Relaxed surfaces of PbO2 (Pbcn)

Miller indices refer to the conventional cell with roughly a = 4.9 Å, b = 6.0 Å, c = 5.5 Å. A slab's termination, or an adsorbate's site, needn't be the most stable one. Unless it was free, the lattice is the bulk crystal's, which may come from another functional.

A (110) slab with H added as an adsorbate (1 H, 16 O and 8 Pb atoms), relaxed in RPBE with the first 13 atoms held:
25
Lattice="5.6312 0 0 0 8.0263 0 0 0 22.3126" pbc="T T F"
Pb 4.759 1.822 5.882
O 0.235 7.748 5.899
O 3.235 0.245 6.54
O 5.401 4.466 6.529
Pb 4.393 6.346 6.714
O 0.661 1.992 7.51
O 2.376 5.879 7.478
Pb 1.502 8.012 7.824
Pb 1.406 3.996 8.054
O 3.227 2.992 8.585
O 5.22 7.005 8.585
O 2.405 0.291 9.906
O 0.411 4.304 9.906
Pb 4.132 3.283 10.511
Pb 4.233 7.274 10.493
O 3.21 5.362 10.563
O 5.043 1.315 10.885
Pb 1.404 4.963 11.838
Pb 1.364 0.919 11.942
O 2.443 3.01 11.927
O 0.236 6.815 11.861
O 5.291 3.747 12.618
O 3.099 7.376 13.032
H 4.693 4.277 13.179
O 2.628 6.251 13.527

A (110) slab with H added as an adsorbate (1 H, 16 O and 8 Pb atoms), relaxed in RPBE with the first 13 atoms held:
25
Lattice="5.6312 0 0 0 8.0263 0 0 0 22.3126" pbc="T T F"
O 2.432 6.362 6.199
O 2.952 7.434 6.706
O 5.375 3.535 7.331
Pb 1.351 0.903 7.919
O 2.527 2.798 7.907
Pb 1.355 4.794 7.908
O 0.241 6.793 7.931
O 5.22 1.238 9.119
O 3.227 5.251 9.119
Pb 4.223 3.197 9.273
Pb 4.223 7.21 9.273
O 2.405 0.291 9.906
O 0.411 4.304 9.906
O 5.353 7.072 11.221
O 3.358 3.06 11.395
Pb 1.443 4.084 11.733
Pb 1.55 0.125 11.927
O 0.677 2.104 12.399
O 2.369 5.935 12.373
Pb 4.393 6.447 13.044
O 3.292 0.3 13.25
O 5.458 4.608 13.308
Pb 4.349 2.464 13.473
O 0.36 7.651 14.077
H 0.997 7.038 14.49

A (110) slab with O added as an adsorbate (17 O and 8 Pb atoms), relaxed in RPBE with the first 13 atoms held:
25
Lattice="5.6312 0 0 0 8.0263 0 0 0 22.3126" pbc="T T F"
Pb 4.759 1.822 5.882
O 0.235 7.748 5.899
O 3.235 0.245 6.54
O 5.401 4.466 6.529
Pb 4.393 6.346 6.714
O 0.661 1.992 7.51
O 2.376 5.879 7.478
Pb 1.502 8.012 7.824
Pb 1.406 3.996 8.054
O 3.227 2.992 8.585
O 5.22 7.005 8.585
O 2.405 0.291 9.906
O 0.411 4.304 9.906
Pb 4.129 3.278 10.55
Pb 4.207 7.175 10.471
O 5.006 1.211 10.631
O 3.125 5.34 10.768
Pb 1.19 1.012 11.799
O 0.266 6.863 11.819
O 2.416 2.842 11.881
Pb 1.238 4.811 11.967
O 5.285 3.448 12.437
O 2.374 0.111 13.658
O 2.383 5.87 13.766
O 1.835 7.024 14.227

A (110) slab with O added as an adsorbate (17 O and 8 Pb atoms), relaxed in RPBE with the first 13 atoms held:
25
Lattice="5.6312 0 0 0 8.0263 0 0 0 22.3126" pbc="T T F"
Pb 4.759 1.822 5.882
O 0.235 7.748 5.899
O 3.235 0.245 6.54
O 5.401 4.466 6.529
Pb 4.393 6.346 6.714
O 0.661 1.992 7.51
O 2.376 5.879 7.478
Pb 1.502 8.012 7.824
Pb 1.406 3.996 8.054
O 3.227 2.992 8.585
O 5.22 7.005 8.585
O 2.405 0.291 9.906
O 0.411 4.304 9.906
Pb 4.205 7.202 10.541
O 5.087 1.25 10.608
Pb 4.134 3.273 10.553
O 3.114 5.317 10.817
Pb 1.283 0.87 11.696
O 0.337 6.917 11.823
O 2.366 2.686 11.945
Pb 1.248 4.762 11.994
O 5.152 3.619 12.474
O 3.183 7.847 12.782
O 3.287 6.584 13.562
O 2.147 6.022 13.871

A (110) slab with O added as an adsorbate (17 O and 8 Pb atoms), relaxed in RPBE with the first 13 atoms held:
25
Lattice="5.6312 0 0 0 8.0263 0 0 0 22.3126" pbc="T T F"
Pb 4.759 1.822 5.882
O 0.235 7.748 5.899
O 3.235 0.245 6.54
O 5.401 4.466 6.529
Pb 4.393 6.346 6.714
O 0.661 1.992 7.51
O 2.376 5.879 7.478
Pb 1.502 8.012 7.824
Pb 1.406 3.996 8.054
O 3.227 2.992 8.585
O 5.22 7.005 8.585
O 2.405 0.291 9.906
O 0.411 4.304 9.906
Pb 4.151 3.288 10.434
Pb 4.257 7.313 10.492
O 5.138 1.357 10.7
O 3.293 5.371 10.713
Pb 1.33 0.962 11.935
O 2.561 2.892 11.878
O 0.256 6.911 11.855
Pb 1.49 4.969 11.991
O 5.334 3.558 13.072
O 3.098 7.6 13.061
O 0.115 2.46 13.626
O 2.686 6.51 13.64

A (110) slab (16 O and 8 Pb atoms), relaxed in RPBE with the first 13 atoms held:
24
Lattice="5.6312 0 0 0 8.0263 0 0 0 22.3126" pbc="T T F"
Pb 4.759 1.822 5.882
O 0.235 7.748 5.899
O 3.235 0.245 6.54
O 5.401 4.466 6.529
Pb 4.393 6.346 6.714
O 0.661 1.992 7.51
O 2.376 5.879 7.478
Pb 1.502 8.012 7.824
Pb 1.406 3.996 8.054
O 3.227 2.992 8.585
O 5.22 7.005 8.585
O 2.405 0.291 9.906
O 0.411 4.304 9.906
Pb 4.216 7.205 10.458
Pb 4.123 3.277 10.58
O 5.003 1.213 10.803
O 3.118 5.378 10.829
O 0.213 6.796 11.849
Pb 1.26 0.924 11.893
O 2.403 2.88 11.914
Pb 1.233 4.818 11.919
O 5.241 3.581 12.489
O 2.575 6.428 13.776
O 2.231 7.624 13.998

A (110) slab with CO added as an adsorbate (1 C, 17 O and 8 Pb atoms), relaxed in RPBE with the first 13 atoms held:
26
Lattice="5.6312 0 0 0 8.0263 0 0 0 22.3126" pbc="T T F"
O 2.432 6.362 6.199
O 2.952 7.434 6.706
O 5.375 3.535 7.331
Pb 1.351 0.903 7.919
O 2.527 2.798 7.907
Pb 1.355 4.794 7.908
O 0.241 6.793 7.931
O 5.22 1.238 9.119
O 3.227 5.251 9.119
Pb 4.223 3.197 9.273
Pb 4.223 7.21 9.273
O 2.405 0.291 9.906
O 0.411 4.304 9.906
O 3.439 3.152 11.279
O 5.082 7.021 11.371
Pb 1.527 3.954 11.69
Pb 1.373 7.932 11.782
O 2.355 6.057 11.993
O 0.815 1.847 12.35
Pb 4.249 6.003 13.337
O 0.465 4.283 13.481
O 2.225 0.069 14.15
O 4.47 0.267 14.322
C 3.278 0.813 14.422
Pb 0.526 2.228 14.641
O 3.154 2.034 14.79
